Relaxed structures from a DFT study of these cases:
- methoxo(methyl)bis(methylcyclopentadienyl)hafnium adsorbed on a full inhibitor layer of trimethoxy(propyl)silane (bound by Si(nPr)(OMe)3 → SiC6H15O3* + ½ H2; 1.9 per nm²) on bare Ru(0001)
- the reaction Hf(MeCp)2Me(OMe) → C14H19HfO* + H* (by C-H scission; Hf(MeCp)2Me(OMe) = methoxo(methyl)bis(methylcyclopentadienyl)hafnium) at a full inhibitor layer of trimethoxy(propyl)silane (bound by Si(nPr)(OMe)3 → SiC6H15O3* + ½ H2; 1.9 per nm²) on bare Ru(0001)
- the reaction [C6H15O3Si]* + Hf(MeCp)2Me(OMe) → Me* + [C6H15O3Si]Hf(MeCp)2(OMe)* (Hf(MeCp)2Me(OMe) = methoxo(methyl)bis(methylcyclopentadienyl)hafnium) at a full inhibitor layer of trimethoxy(propyl)silane (bound by Si(nPr)(OMe)3 → SiC6H15O3* + ½ H2; 1.9 per nm²) on bare Ru(0001)
- the reaction Hf(MeCp)2Me(OMe) → Hf(MeCp)2(OMe)* + Me* (Hf(MeCp)2Me(OMe) = methoxo(methyl)bis(methylcyclopentadienyl)hafnium) at a full inhibitor layer of trimethoxy(propyl)silane (bound by Si(nPr)(OMe)3 → SiC6H15O3* + ½ H2; 1.9 per nm²) on bare Ru(0001)
- methoxo(methyl)bis(methylcyclopentadienyl)hafnium adsorbed on a full inhibitor layer of trimethoxy(propyl)silane (bound by Si(nPr)(OMe)3 → SiC6H15O3* + ½ H2; 1.9 per nm²), less one molecule per cell, on bare Ru(0001)
- the reaction Hf(MeCp)2Me(OMe) → C14H19HfO* + H* (by C-H scission; Hf(MeCp)2Me(OMe) = methoxo(methyl)bis(methylcyclopentadienyl)hafnium) at a full inhibitor layer of trimethoxy(propyl)silane (bound by Si(nPr)(OMe)3 → SiC6H15O3* + ½ H2; 1.9 per nm²), less one molecule per cell, on bare Ru(0001)

They can include metastable forms and reference structures, such as a clean host or a free molecule. Learned potentials proposed many of the starting structures, and made any amorphous part.

A slab (C18H45O9Ru100Si3), relaxed in r2SCAN+rVV10 with the first 50 atoms held:
175
Lattice="13.485 0 0 -6.7425 11.6784 0 0 0 27.5" pbc="T T F"
Ru 0 1.557 6
Ru 2.697 1.557 6
Ru 5.394 1.557 6
Ru 8.091 1.557 6
Ru 10.788 1.557 6
Ru -1.349 3.893 6
Ru 1.348 3.893 6
Ru 4.045 3.893 6
Ru 6.742 3.893 6
Ru 9.439 3.893 6
Ru -2.697 6.229 6
Ru 0 6.229 6
Ru 2.697 6.229 6
Ru 5.394 6.229 6
Ru 8.091 6.229 6
Ru -4.046 8.564 6
Ru -1.349 8.564 6
Ru 1.348 8.564 6
Ru 4.045 8.564 6
Ru 6.742 8.564 6
Ru -5.394 10.9 6
Ru -2.697 10.9 6
Ru 0 10.9 6
Ru 2.697 10.9 6
Ru 5.394 10.9 6
Ru 1.348 0.779 8.126
Ru 4.045 0.779 8.126
Ru 6.742 0.779 8.126
Ru 9.439 0.779 8.126
Ru 12.136 0.779 8.126
Ru 0 3.114 8.126
Ru 2.697 3.114 8.126
Ru 5.394 3.114 8.126
Ru 8.091 3.114 8.126
Ru 10.788 3.114 8.126
Ru -1.349 5.45 8.126
Ru 1.348 5.45 8.126
Ru 4.045 5.45 8.126
Ru 6.742 5.45 8.126
Ru 9.439 5.45 8.126
Ru -2.697 7.786 8.126
Ru 0 7.786 8.126
Ru 2.697 7.786 8.126
Ru 5.394 7.786 8.126
Ru 8.091 7.786 8.126
Ru -4.046 10.121 8.126
Ru -1.349 10.121 8.126
Ru 1.348 10.121 8.126
Ru 4.045 10.121 8.126
Ru 6.742 10.121 8.126
Ru 2.692 1.556 10.248
Ru -2.693 6.225 10.241
Ru 5.388 6.229 10.242
Ru -1.348 8.57 10.244
Ru 4.04 8.565 10.248
Ru 6.745 8.565 10.25
Ru -2.693 10.903 10.248
Ru -0.001 1.551 10.251
Ru 5.398 1.552 10.25
Ru 8.089 1.555 10.253
Ru 10.791 1.556 10.257
Ru -1.344 3.894 10.25
Ru 1.347 3.898 10.264
Ru 4.043 3.895 10.255
Ru 6.741 3.892 10.254
Ru 9.44 3.895 10.253
Ru 0.001 6.224 10.255
Ru 2.695 6.227 10.262
Ru 8.089 6.239 10.253
Ru -4.057 8.566 10.265
Ru 1.347 8.563 10.257
Ru -5.394 10.898 10.264
Ru 0.003 10.904 10.251
Ru 2.69 10.901 10.268
Ru 5.391 10.906 10.253
Ru 1.359 0.79 12.286
Ru 4.014 0.8 12.281
Ru 12.137 0.772 12.274
Ru -0.001 3.083 12.337
Ru 2.719 3.09 12.285
Ru 5.363 3.124 12.308
Ru 8.119 3.145 12.277
Ru 10.774 3.115 12.279
Ru 6.738 5.432 12.305
Ru 9.427 5.419 12.28
Ru 1.377 5.466 12.35
Ru 4.056 5.458 12.295
Ru -2.678 7.796 12.279
Ru -0.003 7.803 12.278
Ru 2.726 7.789 12.289
Ru 5.348 7.778 12.276
Ru -4.022 10.131 12.339
Ru -1.35 10.111 12.271
Ru 1.341 10.095 12.343
Ru 4.052 10.109 12.278
Ru 6.708 10.13 12.344
Ru 6.718 0.806 12.354
Ru 9.469 0.804 12.35
Ru -1.378 5.471 12.357
Ru 8.066 7.74 12.354
H 5.522 2.884 14.396
H 6.832 5.614 14.419
H -2.429 7.612 14.449
C 6.532 0.952 14.516
C -1.55 5.618 14.525
C 8.082 7.419 14.514
O -0.09 3.125 14.603
O -4.112 9.993 14.573
O 6.751 10.036 14.632
O 1.293 10.191 14.627
H 5.66 0.332 14.743
O 9.45 0.78 14.657
O 1.306 5.468 14.666
H 9.065 6.979 14.733
H -2.469 5.071 14.787
H -0.714 7.601 14.777
H 2.596 8.602 14.769
H 4.798 9.383 14.832
H 0.231 1.131 14.937
H 11.179 1.814 15.015
C 6.279 2.362 15.042
H 7.18 2.988 14.969
H 3.193 6.17 15.029
C -1.642 7.06 15.021
H -2.119 10.201 14.997
Si 8.009 0.103 15.131
H 1.681 2.142 15.095
Si -0.1 4.715 15.126
C 7.004 6.503 15.085
H 6.027 7.004 15.114
Si 8.065 9.123 15.121
H 9.698 2.761 15.247
H 3.014 4.421 15.243
H -3.116 11.664 15.226
C 0.609 2.089 15.311
C 5.502 10.059 15.332
H 5.101 11.074 15.284
C 10.158 1.779 15.403
C 2.532 5.389 15.413
C 1.879 9.135 15.402
C -3.083 10.578 15.361
H 1.092 8.441 15.708
H 2.387 9.543 16.279
H 0.431 2.184 16.384
H 8.266 5.309 16.369
H 5.642 9.749 16.37
H -3.209 10.314 16.412
H 10.151 1.515 16.463
H 4.821 1.778 16.535
C 5.7 2.424 16.455
H 2.322 5.534 16.473
C 7.369 5.931 16.453
C -1.966 7.241 16.504
H 5.39 3.44 16.709
O 8.194 0.05 16.775
O 0.073 4.607 16.769
H -2.901 6.737 16.765
H -2.078 8.298 16.757
O 8.077 9.242 16.766
H -5.597 11.329 16.828
H 6.567 5.311 16.858
H -1.963 4.272 17.118
H -1.169 6.828 17.126
H 6.432 2.097 17.197
H 7.582 6.735 17.161
H -0.546 11.264 17.181
C -5.549 10.456 17.488
C -0.985 4.153 17.598
C 0.456 11.17 17.616
H 0.656 10.109 17.799
H -0.848 3.097 17.852
H 7.022 10.425 18.086
H -4.7 10.577 18.165
H -0.985 4.734 18.522
H 7.208 0.02 18.571

A slab (C26H50HfO7Ru100Si2), relaxed in r2SCAN+rVV10 with the first 50 atoms held:
186
Lattice="13.485 0 0 -6.7425 11.6784 0 0 0 27.5" pbc="T T F"
Ru 0 1.557 6
Ru 2.697 1.557 6
Ru 5.394 1.557 6
Ru 8.091 1.557 6
Ru 10.788 1.557 6
Ru -1.349 3.893 6
Ru 1.348 3.893 6
Ru 4.045 3.893 6
Ru 6.742 3.893 6
Ru 9.439 3.893 6
Ru -2.697 6.229 6
Ru 0 6.229 6
Ru 2.697 6.229 6
Ru 5.394 6.229 6
Ru 8.091 6.229 6
Ru -4.046 8.564 6
Ru -1.349 8.564 6
Ru 1.348 8.564 6
Ru 4.045 8.564 6
Ru 6.742 8.564 6
Ru -5.394 10.9 6
Ru -2.697 10.9 6
Ru 0 10.9 6
Ru 2.697 10.9 6
Ru 5.394 10.9 6
Ru 1.348 0.779 8.126
Ru 4.045 0.779 8.126
Ru 6.742 0.779 8.126
Ru 9.439 0.779 8.126
Ru 12.136 0.779 8.126
Ru 0 3.114 8.126
Ru 2.697 3.114 8.126
Ru 5.394 3.114 8.126
Ru 8.091 3.114 8.126
Ru 10.788 3.114 8.126
Ru -1.349 5.45 8.126
Ru 1.348 5.45 8.126
Ru 4.045 5.45 8.126
Ru 6.742 5.45 8.126
Ru 9.439 5.45 8.126
Ru -2.697 7.786 8.126
Ru 0 7.786 8.126
Ru 2.697 7.786 8.126
Ru 5.394 7.786 8.126
Ru 8.091 7.786 8.126
Ru -4.046 10.121 8.126
Ru -1.349 10.121 8.126
Ru 1.348 10.121 8.126
Ru 4.045 10.121 8.126
Ru 6.742 10.121 8.126
Ru 2.695 1.56 10.247
Ru 5.401 1.553 10.245
Ru -2.691 6.223 10.238
Ru 5.392 6.227 10.242
Ru -1.347 8.567 10.247
Ru 4.041 8.565 10.242
Ru 6.748 8.565 10.24
Ru -2.696 10.901 10.243
Ru 0.005 10.905 10.246
Ru -0.002 1.559 10.253
Ru 8.088 1.555 10.251
Ru 10.791 1.558 10.257
Ru -1.344 3.894 10.252
Ru 1.345 3.893 10.264
Ru 4.041 3.894 10.26
Ru 6.744 3.899 10.255
Ru 9.442 3.892 10.252
Ru -0.002 6.225 10.257
Ru 2.698 6.231 10.253
Ru 8.092 6.235 10.266
Ru -4.052 8.559 10.271
Ru 1.348 8.564 10.264
Ru -5.398 10.898 10.256
Ru 2.694 10.904 10.268
Ru 5.395 10.903 10.257
Ru 12.143 0.749 12.289
Ru 1.356 0.755 12.295
Ru 4.005 0.784 12.289
Ru 6.704 0.796 12.346
Ru -0.005 3.091 12.337
Ru 2.722 3.096 12.283
Ru 5.368 3.125 12.31
Ru 8.112 3.145 12.277
Ru 10.766 3.122 12.28
Ru 4.046 5.44 12.283
Ru 6.739 5.419 12.301
Ru 9.436 5.418 12.285
Ru 1.386 5.463 12.349
Ru -2.69 7.815 12.291
Ru 0.01 7.802 12.28
Ru 2.704 7.787 12.275
Ru 5.378 7.782 12.334
Ru -1.375 10.115 12.275
Ru 1.35 10.1 12.341
Ru 4.051 10.132 12.282
Ru -3.998 10.159 12.294
Ru 6.731 10.156 12.321
Ru 9.465 0.803 12.352
Ru -1.376 5.474 12.361
Ru 8.118 7.784 12.38
C 6.898 8.534 14.263
H 6.911 9.636 14.343
H 5.425 2.832 14.361
H -2.292 7.703 14.417
C 6.424 0.896 14.508
C -1.488 5.681 14.529
O 9.344 0.801 14.632
O -0.079 3.141 14.607
H -0.549 7.636 14.626
C 5.692 7.752 14.564
O 1.25 10.17 14.627
H 5.543 0.275 14.733
O 1.344 5.457 14.661
C 8.044 7.726 14.702
H 0.507 1.2 14.847
H 8.798 4.775 14.799
H -2.421 5.194 14.834
H 4.721 8.188 14.769
H 2.031 8.295 14.847
H 7.112 2.918 14.874
H -4.446 8.101 14.906
C 6.2 2.321 15
H 3.192 6.241 15.02
C -1.485 7.146 14.957
H -4.759 10.818 15
Si 7.926 0.092 15.122
H 11.276 1.259 15.14
H 1.808 2.381 15.077
Si -0.071 4.732 15.129
C 6.144 6.468 15.071
H 10.15 2.629 15.154
C 7.536 6.449 15.16
C 0.751 2.175 15.275
H 3.078 4.493 15.296
H 5.496 5.649 15.346
C 2.117 9.272 15.333
H 3.155 9.617 15.267
C 10.264 1.57 15.411
C 2.558 5.448 15.424
H 5.949 11.011 15.53
C 8.382 5.334 15.654
C -4.593 10.872 16.082
H 2.471 0.219 16.291
H 0.554 2.183 16.349
H 7.802 4.638 16.262
H 9.21 5.712 16.254
H -3.753 10.216 16.325
C 5.669 2.462 16.427
C -1.681 7.453 16.444
H 1.813 9.2 16.379
H 10.078 1.405 16.474
H 2.336 5.63 16.476
C 6.307 10.673 16.496
H 4.75 1.882 16.553
H -1.668 8.534 16.614
H 5.439 3.506 16.661
O 8.128 0.047 16.763
O 0.098 4.618 16.771
H -2.642 7.071 16.801
Hf 6.709 8.211 16.84
C -5.811 10.527 16.878
H -0.89 7 17.048
H 3.897 7.685 17.123
H 6.401 2.108 17.157
H -0.616 11.293 17.188
H -1.908 4.629 17.344
H -1.1 3.049 17.443
C -0.961 4.129 17.577
H 4.808 6.242 17.565
C 4.796 7.335 17.643
H 4.413 10.276 17.594
C 5.493 10.292 17.585
C 0.384 11.216 17.628
H 0.578 10.164 17.864
O 7.865 7.169 17.964
C -5.81 10.08 18.223
H 7.14 0.109 18.558
H -0.712 4.318 18.622
H 4.664 7.581 18.701
C 6.343 9.922 18.656
H -4.922 9.857 18.797
H -3.843 6.667 18.858
C 8.599 6.889 19.111
H 8.18 6.016 19.623
H 6.026 9.552 19.619
H 8.588 7.734 19.811

A slab (C26H50HfO7Ru100Si2), relaxed in r2SCAN+rVV10 with the first 50 atoms held:
186
Lattice="13.485 0 0 -6.7425 11.6784 0 0 0 27.5" pbc="T T F"
Ru 0 1.557 6
Ru 2.697 1.557 6
Ru 5.394 1.557 6
Ru 8.091 1.557 6
Ru 10.788 1.557 6
Ru -1.349 3.893 6
Ru 1.348 3.893 6
Ru 4.045 3.893 6
Ru 6.742 3.893 6
Ru 9.439 3.893 6
Ru -2.697 6.229 6
Ru 0 6.229 6
Ru 2.697 6.229 6
Ru 5.394 6.229 6
Ru 8.091 6.229 6
Ru -4.046 8.564 6
Ru -1.349 8.564 6
Ru 1.348 8.564 6
Ru 4.045 8.564 6
Ru 6.742 8.564 6
Ru -5.394 10.9 6
Ru -2.697 10.9 6
Ru 0 10.9 6
Ru 2.697 10.9 6
Ru 5.394 10.9 6
Ru 1.348 0.779 8.126
Ru 4.045 0.779 8.126
Ru 6.742 0.779 8.126
Ru 9.439 0.779 8.126
Ru 12.136 0.779 8.126
Ru 0 3.114 8.126
Ru 2.697 3.114 8.126
Ru 5.394 3.114 8.126
Ru 8.091 3.114 8.126
Ru 10.788 3.114 8.126
Ru -1.349 5.45 8.126
Ru 1.348 5.45 8.126
Ru 4.045 5.45 8.126
Ru 6.742 5.45 8.126
Ru 9.439 5.45 8.126
Ru -2.697 7.786 8.126
Ru 0 7.786 8.126
Ru 2.697 7.786 8.126
Ru 5.394 7.786 8.126
Ru 8.091 7.786 8.126
Ru -4.046 10.121 8.126
Ru -1.349 10.121 8.126
Ru 1.348 10.121 8.126
Ru 4.045 10.121 8.126
Ru 6.742 10.121 8.126
Ru 5.402 1.553 10.246
Ru -2.691 6.224 10.236
Ru 5.392 6.226 10.241
Ru -1.347 8.568 10.246
Ru 4.041 8.565 10.241
Ru 6.747 8.565 10.236
Ru -2.697 10.901 10.245
Ru 0.005 10.906 10.247
Ru -0.002 1.56 10.254
Ru 2.694 1.559 10.252
Ru 8.088 1.554 10.253
Ru 10.791 1.557 10.259
Ru -1.344 3.895 10.252
Ru 1.345 3.893 10.266
Ru 4.041 3.894 10.261
Ru 6.743 3.898 10.254
Ru 9.442 3.892 10.254
Ru -0.002 6.224 10.257
Ru 2.697 6.231 10.252
Ru 8.092 6.234 10.262
Ru -4.053 8.56 10.267
Ru 1.349 8.564 10.263
Ru -5.397 10.9 10.257
Ru 2.694 10.904 10.267
Ru 5.395 10.905 10.256
Ru 1.359 0.757 12.301
Ru 4.006 0.784 12.294
Ru 6.706 0.796 12.348
Ru 12.143 0.751 12.288
Ru -0.005 3.095 12.34
Ru 2.72 3.094 12.285
Ru 5.369 3.127 12.311
Ru 8.113 3.146 12.279
Ru 10.765 3.123 12.281
Ru 4.051 5.44 12.282
Ru 6.74 5.417 12.297
Ru 9.435 5.418 12.285
Ru 1.388 5.463 12.348
Ru -2.692 7.816 12.287
Ru 0.009 7.803 12.278
Ru 2.705 7.79 12.274
Ru 5.378 7.779 12.333
Ru -1.377 10.118 12.274
Ru 1.352 10.1 12.341
Ru 4.048 10.132 12.28
Ru -3.999 10.162 12.296
Ru 6.734 10.153 12.322
Ru 9.467 0.802 12.355
Ru -1.375 5.479 12.359
Ru 8.115 7.782 12.367
C 6.865 8.554 14.212
H 6.862 9.663 14.292
H 5.45 2.836 14.378
H -2.291 7.74 14.406
C 6.44 0.896 14.51
C -1.474 5.725 14.525
O 9.362 0.77 14.648
O -0.117 3.182 14.6
O 1.358 5.466 14.648
H -0.538 7.685 14.562
C 5.671 7.767 14.562
O 1.249 10.157 14.624
H 5.554 0.283 14.737
C 8.03 7.776 14.672
H 8.805 4.838 14.832
H -2.412 5.248 14.834
H 4.7 8.197 14.776
H 2.033 8.278 14.816
H 0.213 1.191 14.876
H 7.14 2.917 14.875
C -1.464 7.195 14.928
H -4.468 8.18 14.866
C 6.227 2.321 15.008
H 3.237 6.182 14.986
Si 7.933 0.076 15.127
H 11.242 1.433 15.11
Si -0.068 4.766 15.128
C 6.149 6.511 15.11
H 1.618 2.208 15.242
H 9.973 2.668 15.208
C 7.541 6.51 15.18
C 0.531 2.128 15.334
H 3.061 4.439 15.268
C 2.078 9.235 15.346
C 10.214 1.621 15.424
C 2.578 5.414 15.398
H 5.516 5.693 15.421
H 3.115 9.589 15.368
H 5.403 10.848 15.488
C 8.403 5.412 15.684
H -5.398 10.939 15.686
H 7.838 4.726 16.317
H 9.242 5.808 16.258
H 0.231 2.16 16.383
C 5.714 2.456 16.442
C -1.612 7.532 16.413
H 1.706 9.116 16.366
C 5.977 10.659 16.389
H 10.087 1.401 16.485
H 2.373 5.605 16.452
C -6.088 10.7 16.489
H 4.801 1.869 16.578
H -1.625 8.618 16.553
H 5.481 3.498 16.682
O 8.127 0.019 16.769
O 0.119 4.672 16.767
H -2.544 7.129 16.817
Hf 6.758 8.318 16.797
H -0.783 7.122 16.995
H 6.458 2.104 17.16
H -1.922 4.664 17.216
H 3.997 7.631 17.22
H -0.618 11.25 17.178
C -0.956 4.367 17.638
C 0.377 11.2 17.634
H 5.019 6.283 17.723
C 4.934 7.375 17.729
H -3.64 9.903 17.683
C 5.467 10.302 17.652
C -5.725 10.409 17.826
H -0.987 3.294 17.854
O 8.03 7.423 17.916
H 0.583 10.16 17.904
H 4.426 10.165 17.899
C -4.334 10.396 18.369
H 7.11 0.12 18.547
C 6.567 10.14 18.535
H -3.973 11.417 18.52
H -0.808 4.905 18.577
H 4.821 7.685 18.774
H -3.68 7.416 18.95
C 8.783 7.026 19.015
H 8.838 5.932 19.063
H -4.287 9.881 19.328
H 6.509 9.838 19.572
H 8.338 7.386 19.95

A slab (C26H50HfO7Ru100Si2), relaxed in r2SCAN+rVV10 with the first 50 atoms held:
186
Lattice="13.485 0 0 -6.7425 11.6784 0 0 0 27.5" pbc="T T F"
Ru 0 1.557 6
Ru 2.697 1.557 6
Ru 5.394 1.557 6
Ru 8.091 1.557 6
Ru 10.788 1.557 6
Ru -1.349 3.893 6
Ru 1.348 3.893 6
Ru 4.045 3.893 6
Ru 6.742 3.893 6
Ru 9.439 3.893 6
Ru -2.697 6.229 6
Ru 0 6.229 6
Ru 2.697 6.229 6
Ru 5.394 6.229 6
Ru 8.091 6.229 6
Ru -4.046 8.564 6
Ru -1.349 8.564 6
Ru 1.348 8.564 6
Ru 4.045 8.564 6
Ru 6.742 8.564 6
Ru -5.394 10.9 6
Ru -2.697 10.9 6
Ru 0 10.9 6
Ru 2.697 10.9 6
Ru 5.394 10.9 6
Ru 1.348 0.779 8.126
Ru 4.045 0.779 8.126
Ru 6.742 0.779 8.126
Ru 9.439 0.779 8.126
Ru 12.136 0.779 8.126
Ru 0 3.114 8.126
Ru 2.697 3.114 8.126
Ru 5.394 3.114 8.126
Ru 8.091 3.114 8.126
Ru 10.788 3.114 8.126
Ru -1.349 5.45 8.126
Ru 1.348 5.45 8.126
Ru 4.045 5.45 8.126
Ru 6.742 5.45 8.126
Ru 9.439 5.45 8.126
Ru -2.697 7.786 8.126
Ru 0 7.786 8.126
Ru 2.697 7.786 8.126
Ru 5.394 7.786 8.126
Ru 8.091 7.786 8.126
Ru -4.046 10.121 8.126
Ru -1.349 10.121 8.126
Ru 1.348 10.121 8.126
Ru 4.045 10.121 8.126
Ru 6.742 10.121 8.126
Ru 5.396 1.548 10.237
Ru 8.091 1.546 10.243
Ru 2.691 1.555 10.248
Ru 1.344 3.894 10.243
Ru 6.747 3.894 10.241
Ru 9.446 3.892 10.242
Ru -2.679 6.225 10.238
Ru -0.003 6.223 10.244
Ru 5.387 6.236 10.204
Ru -1.35 8.567 10.242
Ru 4.054 8.568 10.238
Ru -2.699 10.901 10.247
Ru -0.003 1.557 10.251
Ru 10.791 1.55 10.262
Ru -1.341 3.895 10.26
Ru 4.039 3.904 10.267
Ru 2.699 6.226 10.264
Ru 8.089 6.229 10.272
Ru -4.045 8.565 10.263
Ru 1.344 8.569 10.264
Ru 6.745 8.56 10.276
Ru -5.406 10.894 10.266
Ru 0.002 10.904 10.252
Ru 2.689 10.9 10.275
Ru 5.395 10.897 10.256
Ru 1.37 0.778 12.28
Ru 4.01 0.781 12.281
Ru 6.691 0.815 12.345
Ru 9.446 0.8 12.342
Ru 12.13 0.782 12.277
Ru 2.706 3.115 12.28
Ru 5.368 3.089 12.291
Ru 8.131 3.126 12.275
Ru 10.796 3.092 12.275
Ru 6.719 5.442 12.335
Ru 9.453 5.426 12.288
Ru 1.367 5.468 12.295
Ru 4.018 5.461 12.349
Ru -2.673 7.812 12.298
Ru 0.015 7.771 12.281
Ru 2.67 7.793 12.284
Ru 8.113 7.794 12.34
Ru -4.021 10.144 12.305
Ru -1.381 10.112 12.271
Ru 1.324 10.105 12.348
Ru 4.049 10.106 12.287
Ru 0.026 3.109 12.354
Ru -1.376 5.449 12.376
Ru 5.377 7.793 12.383
Ru 6.701 10.128 12.381
H 8.097 4.663 13.363
C 5.368 6.392 13.916
H 6.23 5.692 14.177
H 8.991 7.326 14.167
H 5.327 2.956 14.265
H 4.433 5.867 14.297
H -2.501 7.532 14.446
C 6.359 1.025 14.507
C -1.818 5.455 14.526
O 6.43 10.108 14.533
O 9.306 0.858 14.622
O 0.182 3.227 14.631
O 1.196 10.31 14.611
H -4.674 10.424 14.62
H 0.26 0.394 14.718
H 5.488 0.384 14.722
H -2.821 5.015 14.672
H 2.941 7.638 14.677
H 1.709 1.849 14.782
H 10.963 2.032 14.859
H 6.97 3.069 14.915
H -0.823 7.31 14.868
H 0.799 8.337 14.939
C 6.068 2.449 14.958
H 3.613 10.221 15.018
Si 7.859 0.216 15.127
H 2.181 3.518 15.141
C -1.811 6.895 15.051
C 8.379 7.531 15.061
H 12.074 0.057 15.193
C 6.356 11.34 15.211
C 1.389 2.771 15.269
Hf 5.953 8.214 15.284
H -3.227 9.736 15.344
C 10.016 1.854 15.372
H 9.448 2.789 15.401
C 0.565 9.297 15.4
H -0.521 9.439 15.401
Si -0.611 4.449 15.462
H 7.611 5.487 15.519
C 3.479 8.063 15.519
C -4.283 9.948 15.535
C 3.819 9.413 15.707
C 7.733 6.515 15.823
C -5.017 8.701 15.865
O 0.565 5.439 16.046
H 1.198 2.587 16.331
C 5.39 2.595 16.32
H -4.35 10.683 16.34
H 6.679 11.233 16.254
H 10.196 1.486 16.383
H 4.485 1.982 16.364
H 0.965 9.315 16.415
H 5.105 3.637 16.498
C -2.18 7.106 16.52
C 3.978 7.325 16.623
O -1.226 3.56 16.713
O 8.074 0.197 16.763
H 3.879 6.259 16.768
H -3.161 6.689 16.754
H -2.205 8.171 16.769
C 4.529 9.513 16.931
C 7.343 7.076 17.046
H 6.055 2.281 17.126
H 10.381 4.367 17.115
C 7.777 8.435 17.06
H -1.436 6.638 17.171
H 2.09 4.815 17.297
C 1.151 5.379 17.328
H -0.648 11.483 17.31
H 4.897 10.423 17.379
C 4.581 8.228 17.526
C -2.242 3.924 17.624
H 1.374 6.396 17.659
C 0.357 11.563 17.738
H 6.843 6.555 17.844
H 7.648 9.14 17.87
H 10.917 3.024 18.148
H 0.491 4.898 18.056
H 0.608 10.614 18.22
H -1.881 4.645 18.366
H 7.087 0.666 18.501
C 5.003 7.926 18.925
H 5.07 6.852 19.101
H 5.958 8.381 19.193
H 4.254 8.32 19.618
